Relaxed point defects in ScZrHf2C2N2 (R-3m)

Each is one defect in a periodic cell, named by the atoms that it adds and removes. Nearby atoms may have rearranged, and its site needn't be the most stable one. Unless it was free, the lattice is the bulk crystal's, which may come from another functional.

Cu in place of one Sc atom (C18CuHf18N18Sc8Zr9), relaxed in r2SCAN:
72
Lattice="9.7585 0 0 -4.8793 -8.4511 0 13.0114 7.5121 -10.6108" pbc="T T T"
Sc 17.887 4.693 -10.6
Cu 8.583 -0.68 -10.46
N 11.386 0.939 -9.324
N 14.646 0.932 -9.33
N 17.881 1.014 -9.274
N 13.009 3.766 -9.33
N 16.262 3.755 -9.321
N 19.514 3.753 -9.319
N 14.698 6.527 -9.274
N 21.052 6.52 -9.257
N 17.887 6.572 -9.319
Hf 9.751 -0.005 -7.987
Hf 13.012 -0.006 -7.974
Hf 16.28 -0.021 -8.012
Hf 11.381 2.82 -7.974
Hf 14.642 2.82 -7.978
Hf 17.889 2.812 -7.971
Hf 16.259 5.635 -7.971
Hf 19.513 5.632 -7.967
Hf 13.002 5.658 -8.013
C 8.132 -0.939 -6.731
C 11.384 -0.936 -6.708
C 14.634 -0.938 -6.711
C 9.76 1.875 -6.708
C 13.01 1.877 -6.719
C 16.258 1.871 -6.713
C 11.384 4.691 -6.711
C 14.629 4.693 -6.713
C 17.88 4.689 -6.7
Zr 4.877 -4.701 -5.292
Zr 3.246 -1.877 -5.292
Zr 6.504 -1.879 -5.301
Zr 9.754 -1.881 -5.304
Zr 8.127 0.937 -5.304
Zr 11.381 0.937 -5.303
Zr 14.636 0.932 -5.32
Zr 13.005 3.758 -5.32
Zr 16.259 3.753 -5.308
C -0.009 -5.639 -3.917
C 3.253 -5.634 -3.902
C 6.497 -5.634 -3.899
C 1.627 -2.817 -3.902
C 4.876 -2.819 -3.894
C 8.124 -2.816 -3.904
C 3.248 -0.007 -3.899
C 6.502 -0.007 -3.904
C 9.755 -0.002 -3.877
Hf -1.632 -6.576 -2.642
Hf 4.868 -6.598 -2.6
Hf -0.007 -3.759 -2.645
Hf 3.245 -3.761 -2.637
Hf 6.509 -3.758 -2.638
Hf 1.599 -0.937 -2.6
Hf 4.879 -0.935 -2.638
Hf 8.151 -0.928 -2.598
Hf 6.5 1.874 -2.645
N 3.166 -7.471 -1.356
N -0.008 -1.974 -1.356
N -3.186 -7.473 -1.345
N -0.002 -7.515 -1.294
N -1.63 -4.696 -1.294
N 1.623 -4.697 -1.292
N 4.878 -4.705 -1.282
N 3.244 -1.874 -1.282
N 6.511 -1.875 -1.285
Sc 3.263 -5.668 -0.008
Sc 0.003 -5.633 -0.013
Sc 6.504 -5.633 -0.001
Sc 1.602 -2.791 -0.008
Sc 8.152 -2.776 -0.001
Sc 3.253 -0.002 -0.001
Sc 6.551 -0.003 -0.001

Cu in place of one Hf atom (C18CuHf17N18Sc9Zr9), relaxed in r2SCAN:
72
Lattice="9.7585 0 0 -4.8793 -8.4511 0 13.0114 7.5121 -10.6108" pbc="T T T"
Sc 13.022 1.884 -10.607
Sc 16.269 1.885 -10.6
Sc 14.646 4.696 -10.6
Sc 17.889 4.694 -10.602
N 11.39 0.942 -9.32
N 14.631 0.945 -9.299
N 17.902 0.945 -9.299
N 9.763 3.748 -9.296
N 13.013 3.747 -9.299
N 16.265 3.756 -9.271
N 14.649 6.579 -9.299
N 17.886 6.581 -9.296
N 21.147 6.575 -9.333
Hf 11.389 -2.814 -7.959
Hf 9.758 0 -7.978
Hf 13.019 -0.004 -7.979
Hf 16.267 0.005 -7.977
Hf 8.137 2.818 -7.959
Hf 11.385 2.826 -7.979
Hf 14.643 2.82 -7.964
Hf 13.017 5.634 -7.977
Hf 19.518 5.634 -7.974
C 8.134 -0.938 -6.709
C 11.391 -0.936 -6.706
C 14.639 -0.939 -6.713
C 9.764 1.882 -6.706
C 13.013 1.879 -6.703
C 16.267 1.88 -6.705
C 11.386 4.697 -6.713
C 14.641 4.697 -6.705
C 17.896 4.698 -6.699
Zr 1.629 -4.694 -5.286
Zr 4.886 -4.694 -5.29
Zr 8.135 -4.685 -5.29
Zr 3.257 -1.873 -5.29
Zr 6.511 -1.875 -5.299
Zr 9.76 -1.874 -5.293
Zr 4.889 0.936 -5.29
Zr 8.137 0.938 -5.293
Zr 11.382 0.937 -5.293
C 0.009 -5.629 -3.882
C 3.258 -5.64 -3.886
C 6.503 -5.628 -3.881
C 8.135 -2.872 -3.937
C 1.624 -2.81 -3.886
C 4.89 -2.811 -3.887
C 3.256 -0.005 -3.881
C 6.46 0.03 -3.937
C 9.812 0.031 -3.935
Cu 8.135 -0.938 -3.235
Hf -1.623 -6.571 -2.637
Hf 3.256 -3.754 -2.616
Hf 6.526 -3.716 -2.621
Hf 9.746 -3.715 -2.62
Hf 4.924 -0.942 -2.621
Hf 11.347 -0.942 -2.621
Hf 6.534 1.846 -2.62
Hf 9.737 1.847 -2.621
N -3.262 -7.517 -1.286
N 0.017 -7.518 -1.288
N -1.623 -4.677 -1.288
N 1.636 -4.689 -1.277
N 4.878 -4.689 -1.274
N 3.258 -1.882 -1.274
N 3.255 -7.382 -1.189
N 0.114 -1.941 -1.189
N 6.397 -1.941 -1.189
Sc 8.137 -2.769 -0.056
Sc 6.55 -0.02 -0.056
Sc 9.724 -0.02 -0.054
Sc 6.5 -5.628 0
Sc 3.255 -0.008 0

Cu in place of one Zr atom (C18CuHf18N18Sc9Zr8), relaxed in r2SCAN:
72
Lattice="9.7585 0 0 -4.8793 -8.4511 0 13.0114 7.5121 -10.6108" pbc="T T T"
Sc 8.129 -0.941 -10.603
Sc 14.629 -0.939 -10.609
Sc 16.264 1.867 -10.599
Sc 11.38 4.687 -10.609
Sc 14.628 4.701 -10.599
N 11.372 0.932 -9.346
N 14.631 0.945 -9.329
N 17.887 0.941 -9.327
N 13.013 3.748 -9.329
N 19.506 3.743 -9.338
N 16.259 3.753 -9.316
N 14.637 6.569 -9.327
N 17.874 6.57 -9.338
N 21.138 6.57 -9.311
Hf 9.747 -0.007 -7.968
Hf 13 0.002 -7.984
Hf 11.381 2.807 -7.984
Hf 14.632 2.813 -7.972
Hf 17.893 2.814 -7.973
Hf 16.262 5.637 -7.973
Hf 4.902 -2.804 -7.947
Hf 8.096 -2.811 -7.937
Hf 6.492 -0.034 -7.937
C 14.572 -0.914 -6.781
C 11.374 4.626 -6.781
C 8.162 -0.922 -6.739
C 11.382 -0.942 -6.715
C 9.755 1.877 -6.714
C 13.009 1.877 -6.715
C 16.263 1.864 -6.705
C 14.625 4.701 -6.705
C 17.9 4.7 -6.707
Zr 1.626 -4.695 -5.302
Zr 4.901 -4.655 -5.313
Zr 8.108 -4.658 -5.313
Zr 3.299 -1.88 -5.313
Zr 9.74 -1.877 -5.305
Zr 4.899 0.9 -5.313
Zr 8.124 0.923 -5.305
Zr 11.387 0.94 -5.315
Cu 6.924 -1.636 -5.052
C -0.003 -5.636 -3.906
C 3.255 -5.632 -3.9
C 6.506 -5.616 -3.91
C 1.629 -2.816 -3.9
C 8.176 -2.837 -3.858
C 3.269 -0.009 -3.91
C 6.511 0.049 -3.858
C 9.759 0 -3.902
C 4.824 -2.849 -3.85
Hf 6.497 -3.726 -2.673
Hf 4.901 -0.962 -2.673
Hf -1.622 -6.57 -2.647
Hf 4.88 -6.567 -2.643
Hf -0.006 -3.751 -2.642
Hf 3.246 -3.76 -2.633
Hf 1.632 -0.941 -2.643
Hf 8.129 -0.941 -2.637
Hf 6.508 1.87 -2.642
N -3.252 -7.512 -1.302
N -0.005 -7.51 -1.29
N 3.258 -7.509 -1.28
N -1.627 -4.701 -1.29
N 1.619 -4.699 -1.28
N 4.874 -4.704 -1.286
N 0.005 -1.875 -1.28
N 3.243 -1.878 -1.286
N 6.509 -1.876 -1.301
Sc -0.002 -5.635 -0.009
Sc 6.501 -5.632 -0.014
Sc 4.877 -2.818 0
Sc 3.252 -0.005 -0.014

Cu in place of one C atom (C17CuHf18N18Sc9Zr9), relaxed in r2SCAN:
72
Lattice="9.7585 0 0 -4.8793 -8.4511 0 13.0114 7.5121 -10.6108" pbc="T T T"
Sc 8.129 -0.941 -10.594
Sc 17.891 4.695 -10.607
N 17.891 0.961 -9.353
N 14.657 6.562 -9.353
N 21.123 6.561 -9.352
N 11.389 0.941 -9.334
N 14.634 0.94 -9.334
N 13.011 3.752 -9.334
N 16.268 3.758 -9.325
N 19.513 3.759 -9.327
N 17.891 6.568 -9.327
Hf 9.872 0.065 -8.078
Hf 16.152 0.066 -8.078
Hf 13.013 5.504 -8.078
Hf 13.011 -0.003 -7.963
Hf 11.382 2.819 -7.963
Hf 14.641 2.819 -7.962
Hf 17.892 2.813 -7.974
Hf 16.261 5.638 -7.974
Hf 19.522 5.637 -7.976
Cu 8.133 -0.939 -6.664
C 11.383 -0.94 -6.721
C 14.64 -0.938 -6.718
C 9.757 1.877 -6.721
C 13.011 1.878 -6.709
C 16.263 1.878 -6.719
C 11.387 4.696 -6.718
C 14.638 4.694 -6.719
C 17.891 4.695 -6.717
Zr 8.131 -4.689 -5.307
Zr 13.012 -1.875 -5.313
Zr 4.884 0.936 -5.307
Zr 11.38 0.936 -5.304
Zr 9.761 3.755 -5.313
Zr 16.263 3.756 -5.313
Zr 6.405 -1.936 -5.208
Zr 9.859 -1.937 -5.208
Zr 8.131 1.055 -5.208
C -0.003 -5.636 -3.895
C 3.253 -5.63 -3.885
C 6.51 -5.638 -3.896
C 1.63 -2.819 -3.885
C 4.875 -2.82 -3.89
C 8.132 -2.826 -3.873
C 3.252 0.006 -3.896
C 6.498 0.004 -3.873
C 9.767 0.005 -3.873
Hf -1.628 -6.574 -2.644
Hf 1.613 -6.572 -2.619
Hf 4.892 -6.575 -2.622
Hf -0.006 -3.768 -2.619
Hf 3.253 -3.756 -2.628
Hf 6.509 -3.77 -2.624
Hf 1.631 -0.927 -2.622
Hf 4.869 -0.929 -2.624
Hf 8.134 -0.938 -2.637
N -3.251 -7.511 -1.289
N -0.002 -7.511 -1.29
N 3.253 -7.512 -1.285
N -1.627 -4.697 -1.29
N 1.627 -4.695 -1.284
N 4.88 -4.689 -1.286
N 0.001 -1.878 -1.285
N 3.258 -1.881 -1.286
N 6.501 -1.881 -1.287
Sc -0.002 -5.635 -0.001
Sc 3.264 -5.619 -0.018
Sc 6.496 -5.619 -0.017
Sc 1.645 -2.814 -0.018
Sc 8.113 -2.812 -0.016
Sc 3.261 -0.016 -0.017
Sc 6.5 -0.019 -0.016

Cu in place of one N atom (C18CuHf18N17Sc9Zr9), relaxed in r2SCAN:
72
Lattice="9.7585 0 0 -4.8793 -8.4511 0 13.0114 7.5121 -10.6108" pbc="T T T"
Sc 11.383 -0.947 -10.597
Sc 9.751 1.881 -10.597
Sc 13.018 1.882 -10.594
Cu 21.143 6.573 -9.384
N 11.385 0.939 -9.316
N 14.625 0.968 -9.321
N 17.902 0.966 -9.32
N 13.03 3.73 -9.321
N 19.5 3.732 -9.322
N 16.264 3.756 -9.323
N 14.667 6.57 -9.32
N 17.861 6.571 -9.322
Hf 9.758 0 -7.962
Hf 13.014 -0.002 -7.963
Hf 11.385 2.82 -7.963
Hf 14.631 2.813 -7.977
Hf 17.898 2.814 -7.976
Hf 16.265 5.643 -7.976
Hf 16.265 0.124 -7.9
Hf 13.119 5.573 -7.9
Hf 19.412 5.573 -7.902
C 8.137 -0.936 -6.701
C 11.384 -0.934 -6.709
C 14.635 -0.938 -6.708
C 9.762 1.875 -6.709
C 13.008 1.876 -6.708
C 16.266 1.889 -6.693
C 11.385 4.692 -6.708
C 14.648 4.691 -6.693
C 17.88 4.689 -6.696
Zr 1.627 -4.695 -5.292
Zr 8.129 -4.705 -5.288
Zr 3.246 -1.869 -5.29
Zr 6.509 -1.876 -5.317
Zr 9.763 -1.868 -5.289
Zr 4.869 0.941 -5.288
Zr 8.143 0.938 -5.289
Zr 11.386 0.94 -5.305
Zr 9.763 3.746 -5.29
C 0 -5.634 -3.896
C 3.253 -5.63 -3.895
C 6.505 -5.635 -3.9
C 1.63 -2.819 -3.895
C 4.877 -2.818 -3.901
C 8.132 -2.816 -3.894
C 3.252 0 -3.9
C 6.506 -0.001 -3.894
C 9.757 -0.001 -3.891
Hf 1.633 -6.562 -2.652
Hf 4.872 -6.562 -2.652
Hf 0.013 -3.756 -2.652
Hf 6.493 -3.752 -2.656
Hf 1.632 -0.951 -2.652
Hf 4.876 -0.952 -2.656
Hf -1.628 -6.574 -2.638
Hf 3.251 -3.757 -2.636
Hf 8.129 -0.941 -2.62
N -3.231 -7.5 -1.299
N -0.02 -7.502 -1.299
N 3.252 -7.498 -1.302
N -1.627 -4.717 -1.299
N 1.631 -4.692 -1.291
N 4.875 -4.692 -1.29
N 0.012 -1.885 -1.302
N 3.253 -1.884 -1.29
N 6.49 -1.887 -1.309
Sc -4.741 -8.371 -0.093
Sc 1.486 -8.37 -0.094
Sc -1.627 -2.979 -0.094
Sc 3.253 -5.639 0
Sc 1.622 -2.815 0
Sc 4.883 -2.815 -0.003
